Relaxed surfaces of Bi4Dy2Mg2NiCu (R3m)

Miller indices refer to the conventional cell with roughly a = 4.3 Å, c = 43.2 Å. A slab's termination, or an adsorbate's site, needn't be the most stable one. Unless it was free, the lattice is the bulk crystal's, which may come from another functional.

A (01-18) slab (24 Bi, 6 Cu, 12 Dy, 12 Mg and 6 Ni atoms), relaxed in RPBE with the first 38 atoms held:
60
Lattice="9.0535 0 0 0 18.1781 0 0 0 24.9682" pbc="T T F"
Cu 9.048 11.213 6.944
Ni 4.528 16.018 6.878
Bi 2.287 6.831 7.806
Bi 6.769 6.838 7.82
Bi 2.258 2.345 7.907
Bi 6.797 2.344 7.888
Bi 2.146 15.903 7.946
Bi 6.91 15.906 7.948
Bi 2.439 11.374 7.981
Bi 6.603 11.373 7.984
Mg 0.005 8.719 8.139
Mg 4.524 8.817 8.097
Dy 4.526 0.105 8.191
Dy 0.001 0.184 8.2
Dy 4.532 4.573 8.183
Dy 9.051 4.606 8.179
Mg 9.052 13.621 8.196
Mg 4.527 13.789 8.231
Cu 2.263 9.101 9.627
Cu 6.79 9.101 9.627
Ni 2.263 13.655 9.634
Ni 6.79 13.655 9.634
Mg 2.263 6.65 11.099
Mg 6.79 6.65 11.099
Bi 0 4.568 11.232
Bi 4.527 4.568 11.232
Bi 0 13.63 11.214
Bi 4.527 13.63 11.214
Bi 0 0.052 11.252
Bi 4.527 0.052 11.252
Dy 2.263 2.321 11.25
Dy 6.79 2.321 11.25
Bi 0 9.163 11.268
Bi 4.527 9.163 11.268
Mg 2.263 11.435 11.268
Mg 6.79 11.435 11.268
Dy 2.263 16.003 11.285
Dy 6.79 16.003 11.285
Ni 0 11.441 12.835
Ni 4.527 11.44 12.837
Cu 0.009 6.811 12.902
Cu 4.516 6.811 12.903
Mg 4.593 4.125 14.107
Mg 8.985 4.132 14.11
Dy 4.615 0.022 14.311
Dy 8.965 0.021 14.311
Mg 0.03 9.212 14.327
Mg 4.498 9.213 14.324
Dy 0.082 13.823 14.349
Dy 4.443 13.819 14.35
Bi 2.26 11.43 14.485
Bi 6.791 11.476 14.5
Bi 6.792 2.278 14.648
Bi 6.79 6.779 14.573
Bi 2.264 7.071 14.584
Bi 6.789 15.934 14.618
Bi 2.262 16.066 14.598
Bi 2.261 2.141 14.697
Cu 2.264 4.637 15.411
Ni 6.791 9.122 15.565

A (01-18) slab (24 Bi, 6 Cu, 12 Dy, 12 Mg and 6 Ni atoms), relaxed in RPBE with the first 38 atoms held:
60
Lattice="9.0535 0 0 0 18.1781 0 0 0 24.9682" pbc="T T F"
Ni 6.791 9.106 6.9
Cu 2.264 4.636 7.069
Bi 2.261 2.136 7.769
Bi 6.792 2.273 7.824
Bi 6.791 6.775 7.922
Bi 2.265 7.06 7.93
Bi 6.789 15.922 7.85
Bi 2.263 16.056 7.873
Bi 2.261 11.416 7.983
Bi 6.791 11.46 7.966
Mg 0.032 9.193 8.131
Mg 4.495 9.195 8.133
Dy 0.083 13.808 8.122
Dy 4.441 13.804 8.121
Dy 4.617 0.014 8.157
Dy 8.963 0.013 8.156
Mg 4.599 4.133 8.365
Mg 8.98 4.14 8.362
Cu 0 6.846 9.634
Cu 4.527 6.846 9.634
Ni 0 11.401 9.627
Ni 4.527 11.401 9.627
Bi 0 0.052 11.216
Bi 4.527 0.052 11.216
Dy 2.263 2.321 11.218
Dy 6.79 2.321 11.218
Bi 0 4.568 11.236
Bi 4.527 4.568 11.236
Bi 0 9.163 11.2
Bi 4.527 9.163 11.2
Mg 2.263 11.435 11.2
Mg 6.79 11.435 11.2
Dy 2.263 16.003 11.184
Dy 6.79 16.003 11.184
Bi 0 13.63 11.255
Bi 4.527 13.63 11.255
Mg 2.263 6.65 11.369
Mg 6.79 6.65 11.369
Cu 2.271 9.057 12.797
Cu 6.784 9.065 12.806
Ni 2.254 13.649 12.842
Ni 6.8 13.655 12.839
Mg 4.527 13.778 14.235
Dy 4.529 0.095 14.277
Dy -0.001 0.175 14.268
Dy 4.532 4.561 14.286
Dy 9.052 4.595 14.289
Mg 0.007 8.702 14.309
Mg 9.052 13.611 14.279
Mg 4.523 8.801 14.361
Bi 2.439 11.347 14.469
Bi 6.605 11.355 14.467
Bi 2.144 15.893 14.525
Bi 6.912 15.897 14.525
Bi 2.258 2.334 14.564
Bi 6.797 2.335 14.582
Bi 6.769 6.827 14.648
Bi 2.288 6.819 14.659
Cu 9.049 11.194 15.512
Ni 4.528 16.007 15.59

A (01-18) slab with H added as an adsorbate (24 Bi, 6 Cu, 12 Dy, 1 H, 12 Mg and 6 Ni atoms), relaxed in RPBE with the first 38 atoms held:
61
Lattice="9.0535 0 0 0 18.1781 0 0 0 24.9682" pbc="T T F"
Ni 6.791 9.106 6.9
Cu 2.264 4.636 7.069
Bi 2.261 2.136 7.769
Bi 6.792 2.273 7.824
Bi 6.791 6.775 7.922
Bi 2.265 7.06 7.93
Bi 6.789 15.922 7.85
Bi 2.263 16.056 7.873
Bi 2.261 11.416 7.983
Bi 6.791 11.46 7.966
Mg 0.032 9.193 8.131
Mg 4.495 9.195 8.133
Dy 0.083 13.808 8.122
Dy 4.441 13.804 8.121
Dy 4.617 0.014 8.157
Dy 8.963 0.013 8.156
Mg 4.599 4.133 8.365
Mg 8.98 4.14 8.362
Cu 0 6.846 9.634
Cu 4.527 6.846 9.634
Ni 0 11.401 9.627
Ni 4.527 11.401 9.627
Bi 0 0.052 11.216
Bi 4.527 0.052 11.216
Dy 2.263 2.321 11.218
Dy 6.79 2.321 11.218
Bi 0 4.568 11.236
Bi 4.527 4.568 11.236
Bi 0 9.163 11.2
Bi 4.527 9.163 11.2
Mg 2.263 11.435 11.2
Mg 6.79 11.435 11.2
Dy 2.263 16.003 11.184
Dy 6.79 16.003 11.184
Bi 0 13.63 11.255
Bi 4.527 13.63 11.255
Mg 2.263 6.65 11.369
Mg 6.79 6.65 11.369
Cu 2.271 9.06 12.8
Cu 6.783 9.066 12.807
Ni 2.261 13.634 12.826
Ni 6.79 13.638 12.82
Dy 9.049 0.147 14.265
Dy 4.531 4.57 14.284
Dy 9.05 4.651 14.286
Mg 0.006 8.73 14.32
Mg 9.049 13.637 14.28
Mg 4.528 13.838 14.297
Dy 4.527 0.224 14.367
Mg 4.523 8.864 14.379
Bi 2.21 2.379 14.546
Bi 2.421 11.366 14.458
Bi 6.616 11.369 14.452
Bi 2.179 15.857 14.498
Bi 6.872 15.862 14.496
Bi 6.842 2.379 14.569
Bi 2.303 6.855 14.665
Bi 6.751 6.863 14.652
Cu 9.044 11.21 15.53
Ni 4.527 16.205 15.665
H 4.498 17.568 16.453

A (01-18) slab with H added as an adsorbate (24 Bi, 6 Cu, 12 Dy, 1 H, 12 Mg and 6 Ni atoms), relaxed in RPBE with the first 38 atoms held:
61
Lattice="9.0535 0 0 0 18.1781 0 0 0 24.9682" pbc="T T F"
Cu 9.048 11.213 6.944
Ni 4.528 16.018 6.878
Bi 2.287 6.831 7.806
Bi 6.769 6.838 7.82
Bi 2.258 2.345 7.907
Bi 6.797 2.344 7.888
Bi 2.146 15.903 7.946
Bi 6.91 15.906 7.948
Bi 2.439 11.374 7.981
Bi 6.603 11.373 7.984
Mg 0.005 8.719 8.139
Mg 4.524 8.817 8.097
Dy 4.526 0.105 8.191
Dy 0.001 0.184 8.2
Dy 4.532 4.573 8.183
Dy 9.051 4.606 8.179
Mg 9.052 13.621 8.196
Mg 4.527 13.789 8.231
Cu 2.263 9.101 9.627
Cu 6.79 9.101 9.627
Ni 2.263 13.655 9.634
Ni 6.79 13.655 9.634
Mg 2.263 6.65 11.099
Mg 6.79 6.65 11.099
Bi 0 4.568 11.232
Bi 4.527 4.568 11.232
Bi 0 13.63 11.214
Bi 4.527 13.63 11.214
Bi 0 0.052 11.252
Bi 4.527 0.052 11.252
Dy 2.263 2.321 11.25
Dy 6.79 2.321 11.25
Bi 0 9.163 11.268
Bi 4.527 9.163 11.268
Mg 2.263 11.435 11.268
Mg 6.79 11.435 11.268
Dy 2.263 16.003 11.285
Dy 6.79 16.003 11.285
Cu 0.071 6.828 12.841
Ni 4.515 11.434 12.839
Ni 9.042 11.437 12.811
Cu 4.548 6.838 12.925
Mg 4.529 4.115 14.097
Mg 8.939 4.193 14.128
Dy 4.596 0.037 14.312
Dy 8.923 0.022 14.309
Dy 0.062 13.84 14.347
Dy 4.416 13.819 14.345
Mg 9.035 9.206 14.364
Bi 6.788 11.469 14.428
Bi 6.897 6.81 14.531
Mg 4.324 9.274 14.512
Bi 2.211 11.452 14.486
Bi 6.763 2.297 14.642
Bi 2.269 7.018 14.57
Bi 6.76 15.931 14.621
Bi 2.243 16.075 14.592
Bi 2.216 2.127 14.682
Cu 2.232 4.603 15.452
Ni 6.59 9.116 15.567
H 5.232 9.441 16.273

A (01-18) slab with H added as an adsorbate (24 Bi, 6 Cu, 12 Dy, 1 H, 12 Mg and 6 Ni atoms), relaxed in RPBE with the first 38 atoms held:
61
Lattice="9.0535 0 0 0 18.1781 0 0 0 24.9682" pbc="T T F"
Ni 6.791 9.106 6.9
Cu 2.264 4.636 7.069
Bi 2.261 2.136 7.769
Bi 6.792 2.273 7.824
Bi 6.791 6.775 7.922
Bi 2.265 7.06 7.93
Bi 6.789 15.922 7.85
Bi 2.263 16.056 7.873
Bi 2.261 11.416 7.983
Bi 6.791 11.46 7.966
Mg 0.032 9.193 8.131
Mg 4.495 9.195 8.133
Dy 0.083 13.808 8.122
Dy 4.441 13.804 8.121
Dy 4.617 0.014 8.157
Dy 8.963 0.013 8.156
Mg 4.599 4.133 8.365
Mg 8.98 4.14 8.362
Cu 0 6.846 9.634
Cu 4.527 6.846 9.634
Ni 0 11.401 9.627
Ni 4.527 11.401 9.627
Bi 0 0.052 11.216
Bi 4.527 0.052 11.216
Dy 2.263 2.321 11.218
Dy 6.79 2.321 11.218
Bi 0 4.568 11.236
Bi 4.527 4.568 11.236
Bi 0 9.163 11.2
Bi 4.527 9.163 11.2
Mg 2.263 11.435 11.2
Mg 6.79 11.435 11.2
Dy 2.263 16.003 11.184
Dy 6.79 16.003 11.184
Bi 0 13.63 11.255
Bi 4.527 13.63 11.255
Mg 2.263 6.65 11.369
Mg 6.79 6.65 11.369
Cu 2.238 9.05 12.841
Cu 6.818 9.058 12.847
Ni 2.257 13.652 12.819
Ni 6.8 13.658 12.815
Mg 4.529 13.724 14.233
Dy -0.001 0.134 14.266
Dy 4.53 0.06 14.276
Dy 4.534 4.479 14.279
Dy 9.051 4.584 14.293
Mg 9.052 13.398 14.327
Mg 4.524 8.878 14.374
Bi 2.425 11.401 14.419
Bi 6.622 11.406 14.416
Bi 2.129 15.845 14.518
Bi 6.929 15.851 14.517
Bi 2.245 2.296 14.562
Bi 6.812 2.296 14.585
Bi 2.359 6.764 14.585
Bi 6.699 6.774 14.572
Mg 0.008 8.509 14.616
Cu 9.049 10.936 15.576
Ni 4.528 15.973 15.565
H 9.051 9.476 16.255
